Relaxed structures from a DFT study of Zr on Si's site in SiC (P63mc)

They can include metastable forms and reference structures, such as a clean host or a free molecule. Learned potentials proposed many of the starting structures, and made any amorphous part.

A periodic cell (C80Si79Zr), relaxed in HSE06:
160
Lattice="-6.1455 10.6444 0 7.6819 -2.6611 -10.0561 -12.2911 -5.3222 0" pbc="T T T"
Si -4.609 -7.979 -10.048
Si -7.679 -2.664 -10.048
Si 1.536 -2.661 -10.033
Si -6.14 0.001 -10.048
Si -7.678 2.663 -10.049
Si 1.533 2.655 -10.046
Si -0.006 5.322 -10.046
C -6.143 -5.319 -8.171
C -3.073 -5.321 -8.169
C -7.678 -2.656 -8.167
C -4.616 -2.659 -8.173
C -1.556 -2.655 -8.19
C 4.627 -2.654 -8.19
C -9.219 -0.001 -8.17
C -6.142 0.001 -8.165
C -3.076 0.001 -8.173
C -0.015 0.01 -8.19
C 3.086 0.014 -8.189
C -10.748 2.665 -8.166
C -7.682 2.659 -8.168
C -4.61 2.66 -8.173
C -1.54 2.66 -8.176
C 1.532 2.66 -8.163
C -6.151 5.305 -8.189
C -3.072 5.306 -8.19
C -0.003 5.321 -8.162
C 1.535 -2.661 -8.112
Si -0.053 -3.577 -7.569
Si 1.535 -0.829 -7.569
Si -3.023 7.068 -7.569
Si -4.609 -6.208 -7.539
Si -6.149 -3.545 -7.539
Si -3.086 -3.547 -7.542
Si -7.681 -0.883 -7.539
Si -4.611 -0.887 -7.539
Si -1.541 -0.886 -7.549
Si 4.611 -0.885 -7.549
Si -9.216 1.771 -7.54
Si -6.145 1.774 -7.54
Si -3.075 1.774 -7.543
Si -0.008 1.779 -7.54
Si 3.077 1.784 -7.539
Si -7.688 4.427 -7.539
Si -4.611 4.433 -7.549
Si -1.537 4.427 -7.54
Si 1.537 4.435 -7.539
Si 0.01 7.098 -7.54
C -7.686 -6.209 -5.656
C -3.123 -3.549 -5.65
C -1.538 -0.888 -5.654
C 1.536 -0.654 -5.729
C -12.246 1.774 -5.65
C -3.076 1.773 -5.65
C -4.612 4.438 -5.655
C -1.521 4.407 -5.65
C -6.353 6.979 -5.729
C -2.872 6.983 -5.728
C -9.2 -3.506 -5.648
C -6.16 -3.546 -5.649
C -10.751 -0.886 -5.649
C -7.675 -0.873 -5.648
C -4.612 -0.887 -5.648
C -9.211 1.763 -5.65
C -6.142 1.776 -5.649
C -0.018 1.803 -5.65
C -10.759 4.434 -5.65
C -7.709 4.395 -5.648
Zr -4.611 7.984 -5.111
Si -9.2 -5.268 -5.034
Si -6.147 -5.32 -5.03
Si -4.634 -2.659 -5.025
Si -1.595 -2.671 -5.034
Si -7.676 -2.639 -5.025
Si -12.285 -0.002 -5.031
Si -9.217 -0.002 -5.027
Si -6.142 0.007 -5.027
Si -3.077 0.001 -5.028
Si -0.019 0.046 -5.032
Si -7.687 2.64 -5.025
Si -13.772 2.653 -5.033
Si -10.732 2.661 -5.028
Si -4.609 2.66 -5.028
Si -1.54 2.66 -5.024
Si 1.534 2.668 -5.03
Si -9.228 5.319 -5.03
Si -6.185 5.279 -5.033
Si -3.043 5.285 -5.032
C -9.217 -5.321 -3.145
C -10.756 -2.662 -3.144
C -7.68 -2.656 -3.139
C -4.616 -2.66 -3.139
C -12.292 -0.001 -3.145
C -9.218 -0.001 -3.14
C -6.145 0.001 -3.14
C -3.074 0 -3.14
C -0.002 0 -3.143
C -13.824 2.661 -3.144
C -10.751 2.661 -3.144
C -7.682 2.655 -3.138
C -4.609 2.661 -3.14
C -1.538 2.66 -3.141
C -12.292 5.321 -3.146
C -9.219 5.322 -3.145
C -6.148 5.319 -3.143
C -3.073 5.321 -3.143
C -7.686 7.982 -3.144
C -4.609 7.982 -2.977
Si -10.754 -4.436 -2.513
Si -7.68 -4.434 -2.516
Si -12.291 -1.775 -2.514
Si -9.22 -1.775 -2.514
Si -6.147 -1.769 -2.506
Si -3.076 -1.775 -2.513
Si -13.827 0.887 -2.514
Si -10.756 0.887 -2.518
Si -7.68 0.883 -2.508
Si -4.611 0.886 -2.509
Si -1.536 0.889 -2.512
Si -12.287 3.547 -2.514
Si -9.218 3.548 -2.516
Si -6.147 3.545 -2.512
Si -3.07 3.547 -2.512
Si -15.352 3.554 -2.483
Si -10.756 6.207 -2.518
Si -7.683 6.208 -2.512
Si -4.61 6.196 -2.482
Si -6.157 8.875 -2.482
C -10.752 -4.437 -0.621
C -12.289 -1.773 -0.623
C -9.22 -1.776 -0.625
C -6.146 -1.77 -0.613
C -13.829 0.889 -0.622
C -10.759 0.889 -0.629
C -7.68 0.883 -0.614
C -4.611 0.886 -0.614
C -1.532 0.891 -0.625
C -12.289 3.548 -0.624
C -9.221 3.549 -0.629
C -6.147 3.546 -0.623
C -3.067 3.55 -0.625
C -15.349 3.555 -0.598
C -13.825 6.206 -0.628
C -10.755 6.205 -0.63
C -7.681 6.209 -0.62
C -4.61 6.192 -0.597
C -9.22 8.87 -0.624
C -6.16 8.878 -0.596
Si -13.825 -2.659 -0.001
Si -10.755 -2.662 0
Si -7.685 -2.668 -0.01
Si -12.294 0.002 -0.003
Si -9.228 0.001 -0.011
Si -3.065 0.002 -0.009
Si -10.755 2.661 -0.003
Si -7.689 2.664 -0.01
Si -4.604 2.666 -0.009
Si -12.291 5.32 -0.003
Si -9.22 5.321 -0.004
Si -10.755 7.976 -0.01
Si -4.609 7.982 -0.004

A periodic cell (C80Si79Zr), relaxed in DD-r2SCAN (15.1% exact exchange):
160
Lattice="-6.1389 10.6328 0 7.6736 -2.6582 -10.0475 -12.2777 -5.3164 0" pbc="T T T"
Si -4.605 -7.971 -10.04
Si -7.672 -2.661 -10.04
Si 1.534 -2.658 -10.025
Si -6.134 0.001 -10.04
Si -7.67 2.66 -10.041
Si 1.531 2.652 -10.038
Si -0.006 5.316 -10.038
C -6.137 -5.313 -8.165
C -3.071 -5.316 -8.163
C -7.67 -2.653 -8.161
C -4.611 -2.656 -8.167
C -1.555 -2.653 -8.184
C 4.621 -2.652 -8.183
C -9.209 -0.001 -8.164
C -6.136 0.001 -8.159
C -3.073 0 -8.167
C -0.015 0.01 -8.184
C 3.082 0.014 -8.183
C -10.737 2.662 -8.16
C -7.674 2.656 -8.162
C -4.605 2.657 -8.167
C -1.539 2.657 -8.17
C 1.53 2.657 -8.157
C -6.145 5.299 -8.183
C -3.069 5.3 -8.184
C -0.004 5.315 -8.156
C 1.533 -2.658 -8.105
Si -0.054 -3.574 -7.562
Si 1.533 -0.827 -7.562
Si -3.02 7.06 -7.563
Si -4.605 -6.201 -7.533
Si -6.143 -3.542 -7.534
Si -3.084 -3.543 -7.537
Si -7.672 -0.882 -7.533
Si -4.606 -0.886 -7.534
Si -1.539 -0.886 -7.544
Si 4.605 -0.884 -7.544
Si -9.206 1.769 -7.534
Si -6.139 1.772 -7.534
Si -3.072 1.772 -7.537
Si -0.009 1.777 -7.535
Si 3.073 1.783 -7.534
Si -7.681 4.421 -7.533
Si -4.607 4.428 -7.544
Si -1.535 4.422 -7.534
Si 1.535 4.43 -7.533
Si 0.01 7.09 -7.534
C -7.678 -6.203 -5.652
C -1.537 -0.888 -5.651
C 1.534 -0.651 -5.725
C -4.607 4.433 -5.651
C -6.348 6.97 -5.725
C -2.868 6.974 -5.725
C -9.19 -3.502 -5.644
C -6.153 -3.542 -5.645
C -3.12 -3.545 -5.646
C -10.74 -0.885 -5.645
C -7.667 -0.873 -5.644
C -4.608 -0.886 -5.644
C -12.233 1.772 -5.646
C -9.202 1.761 -5.646
C -6.136 1.774 -5.644
C -3.073 1.771 -5.646
C -0.019 1.801 -5.646
C -10.748 4.429 -5.646
C -7.701 4.39 -5.644
C -1.519 4.402 -5.646
Zr -4.606 7.975 -5.106
Si -9.191 -5.263 -5.031
Si -6.141 -5.315 -5.027
Si -4.629 -2.657 -5.021
Si -1.594 -2.669 -5.031
Si -7.668 -2.636 -5.021
Si -12.271 -0.003 -5.027
Si -9.207 -0.002 -5.023
Si -6.136 0.006 -5.023
Si -3.074 0 -5.024
Si -0.019 0.046 -5.029
Si -13.757 2.65 -5.03
Si -7.679 2.638 -5.021
Si -10.722 2.657 -5.025
Si -4.604 2.657 -5.024
Si -1.538 2.657 -5.021
Si 1.532 2.665 -5.026
Si -9.219 5.313 -5.026
Si -6.179 5.274 -5.03
Si -3.039 5.28 -5.029
C -9.208 -5.315 -3.143
C -10.745 -2.659 -3.142
C -7.672 -2.654 -3.137
C -4.611 -2.657 -3.137
C -12.279 -0.001 -3.143
C -9.208 -0.001 -3.138
C -6.139 0.001 -3.138
C -3.071 0 -3.138
C -0.002 0 -3.141
C -13.81 2.658 -3.142
C -10.74 2.658 -3.143
C -7.674 2.652 -3.137
C -4.604 2.658 -3.138
C -1.537 2.657 -3.139
C -12.279 5.315 -3.144
C -9.21 5.316 -3.143
C -6.142 5.313 -3.141
C -3.07 5.315 -3.141
C -7.678 7.974 -3.142
C -4.605 7.974 -2.972
Si -10.743 -4.431 -2.511
Si -7.672 -4.429 -2.514
Si -12.278 -1.773 -2.513
Si -9.211 -1.773 -2.512
Si -6.14 -1.768 -2.505
Si -3.073 -1.774 -2.511
Si -13.812 0.886 -2.512
Si -10.744 0.886 -2.516
Si -7.672 0.882 -2.506
Si -4.606 0.885 -2.508
Si -1.535 0.888 -2.511
Si -15.336 3.549 -2.481
Si -12.274 3.543 -2.513
Si -9.208 3.544 -2.514
Si -6.141 3.541 -2.511
Si -3.068 3.543 -2.511
Si -10.745 6.2 -2.516
Si -7.675 6.201 -2.511
Si -4.605 6.19 -2.48
Si -6.15 8.865 -2.48
C -10.741 -4.432 -0.621
C -12.276 -1.771 -0.623
C -9.21 -1.774 -0.625
C -6.14 -1.769 -0.613
C -13.815 0.888 -0.622
C -10.748 0.888 -0.629
C -7.673 0.882 -0.614
C -4.606 0.885 -0.614
C -1.531 0.89 -0.625
C -12.276 3.544 -0.624
C -9.211 3.545 -0.629
C -6.14 3.542 -0.623
C -3.065 3.546 -0.625
C -15.333 3.551 -0.598
C -13.811 6.2 -0.628
C -10.744 6.198 -0.63
C -7.673 6.203 -0.62
C -4.606 6.185 -0.597
C -9.21 8.86 -0.624
C -6.154 8.868 -0.596
Si -13.81 -2.657 -0.002
Si -10.744 -2.659 -0.001
Si -7.677 -2.665 -0.01
Si -12.281 0.001 -0.003
Si -9.218 0.001 -0.011
Si -3.062 0.002 -0.01
Si -10.744 2.658 -0.004
Si -7.681 2.661 -0.011
Si -4.599 2.663 -0.009
Si -12.278 5.315 -0.004
Si -9.21 5.315 -0.005
Si -10.744 7.967 -0.011
Si -4.605 7.973 -0.003

A periodic cell (C80Si79Zr), relaxed in r2SCAN:
160
Lattice="-6.1557 10.662 0 7.6947 -2.6655 -10.0772 -12.3115 -5.331 0" pbc="T T T"
Si -4.618 -7.992 -10.069
Si -7.693 -2.668 -10.07
Si 1.538 -2.666 -10.055
Si -6.151 0.001 -10.069
Si -7.691 2.667 -10.07
Si 1.535 2.66 -10.068
Si -0.006 5.331 -10.068
C -6.154 -5.328 -8.189
C -3.079 -5.33 -8.187
C -7.691 -2.661 -8.185
C -4.624 -2.663 -8.192
C -1.559 -2.66 -8.208
C 4.634 -2.659 -8.208
C -9.234 -0.001 -8.188
C -6.153 0.001 -8.183
C -3.082 0 -8.191
C -0.015 0.01 -8.208
C 3.09 0.014 -8.207
C -10.767 2.67 -8.184
C -7.695 2.664 -8.186
C -4.618 2.664 -8.192
C -1.544 2.664 -8.194
C 1.534 2.664 -8.181
C -6.162 5.314 -8.208
C -3.077 5.315 -8.209
C -0.004 5.329 -8.181
C 1.538 -2.665 -8.131
Si -4.618 -6.218 -7.555
Si -6.16 -3.552 -7.556
Si -3.092 -3.553 -7.559
Si -0.053 -3.583 -7.584
Si -7.694 -0.884 -7.556
Si -4.619 -0.889 -7.556
Si -1.544 -0.888 -7.567
Si 4.618 -0.886 -7.566
Si 1.537 -0.831 -7.585
Si -9.231 1.774 -7.556
Si -6.156 1.777 -7.556
Si -3.081 1.776 -7.56
Si -0.009 1.782 -7.557
Si 3.082 1.787 -7.556
Si -7.701 4.434 -7.556
Si -4.619 4.441 -7.566
Si -1.54 4.434 -7.557
Si 1.539 4.443 -7.555
Si -3.029 7.08 -7.585
Si 0.01 7.109 -7.557
C -7.699 -6.22 -5.669
C -6.17 -3.552 -5.662
C -3.128 -3.555 -5.663
C -9.216 -3.513 -5.661
C -10.769 -0.887 -5.661
C -7.688 -0.875 -5.661
C -4.62 -0.888 -5.661
C -1.541 -0.89 -5.668
C 1.538 -0.654 -5.743
C -12.268 1.777 -5.663
C -9.227 1.766 -5.662
C -6.153 1.779 -5.661
C -3.081 1.776 -5.663
C -0.019 1.805 -5.663
C -10.778 4.441 -5.663
C -7.722 4.403 -5.66
C -4.62 4.445 -5.668
C -1.524 4.415 -5.663
C -6.365 6.989 -5.743
C -2.876 6.994 -5.742
Zr -4.619 7.997 -5.116
Si -9.217 -5.278 -5.045
Si -6.158 -5.329 -5.041
Si -4.641 -2.664 -5.036
Si -1.597 -2.676 -5.046
Si -7.689 -2.644 -5.036
Si -12.305 -0.003 -5.042
Si -9.232 -0.002 -5.037
Si -6.153 0.006 -5.037
Si -3.083 0 -5.039
Si -0.019 0.045 -5.043
Si -7.7 2.645 -5.036
Si -13.796 2.657 -5.045
Si -10.751 2.665 -5.039
Si -4.617 2.664 -5.039
Si -1.543 2.664 -5.036
Si 1.537 2.672 -5.041
Si -9.244 5.328 -5.041
Si -6.195 5.289 -5.044
Si -3.049 5.295 -5.044
C -9.233 -5.33 -3.152
C -10.775 -2.667 -3.151
C -12.313 -0.001 -3.153
C -0.002 0 -3.15
C -13.848 2.665 -3.152
C -10.769 2.666 -3.152
C -12.313 5.33 -3.154
C -9.235 5.331 -3.153
C -6.159 5.328 -3.151
C -3.079 5.33 -3.151
C -7.699 7.995 -3.152
C -7.693 -2.661 -3.146
C -4.624 -2.664 -3.146
C -9.234 -0.001 -3.148
C -6.156 0.001 -3.148
C -3.079 0 -3.148
C -7.695 2.659 -3.146
C -4.617 2.665 -3.148
C -1.541 2.664 -3.148
C -4.617 7.995 -2.977
Si -10.773 -4.443 -2.518
Si -7.693 -4.442 -2.521
Si -12.312 -1.778 -2.52
Si -9.236 -1.778 -2.52
Si -6.157 -1.773 -2.512
Si -3.081 -1.778 -2.519
Si -13.85 0.888 -2.519
Si -10.774 0.889 -2.523
Si -7.693 0.884 -2.514
Si -4.619 0.887 -2.515
Si -1.539 0.89 -2.518
Si -15.379 3.559 -2.489
Si -12.308 3.553 -2.52
Si -9.234 3.553 -2.522
Si -6.157 3.551 -2.518
Si -3.076 3.553 -2.518
Si -10.774 6.217 -2.524
Si -7.696 6.218 -2.518
Si -4.618 6.207 -2.487
Si -6.167 8.889 -2.487
C -10.771 -4.445 -0.623
C -12.31 -1.776 -0.625
C -9.236 -1.779 -0.627
C -6.157 -1.774 -0.615
C -13.853 0.891 -0.624
C -10.777 0.891 -0.631
C -7.694 0.885 -0.616
C -4.619 0.888 -0.617
C -1.535 0.892 -0.628
C -15.375 3.561 -0.6
C -12.31 3.553 -0.626
C -9.237 3.555 -0.631
C -6.157 3.552 -0.625
C -3.073 3.555 -0.627
C -13.849 6.217 -0.63
C -10.774 6.215 -0.632
C -7.694 6.22 -0.622
C -4.618 6.202 -0.598
C -9.236 8.884 -0.626
C -6.17 8.892 -0.598
Si -13.848 -2.664 -0.002
Si -10.773 -2.666 0
Si -7.698 -2.672 -0.01
Si -12.315 0.001 -0.003
Si -9.243 0.001 -0.011
Si -3.071 0.002 -0.01
Si -10.774 2.666 -0.004
Si -7.702 2.668 -0.01
Si -4.612 2.671 -0.009
Si -12.312 5.329 -0.004
Si -9.236 5.33 -0.004
Si -10.774 7.989 -0.01
Si -4.617 7.995 -0.002
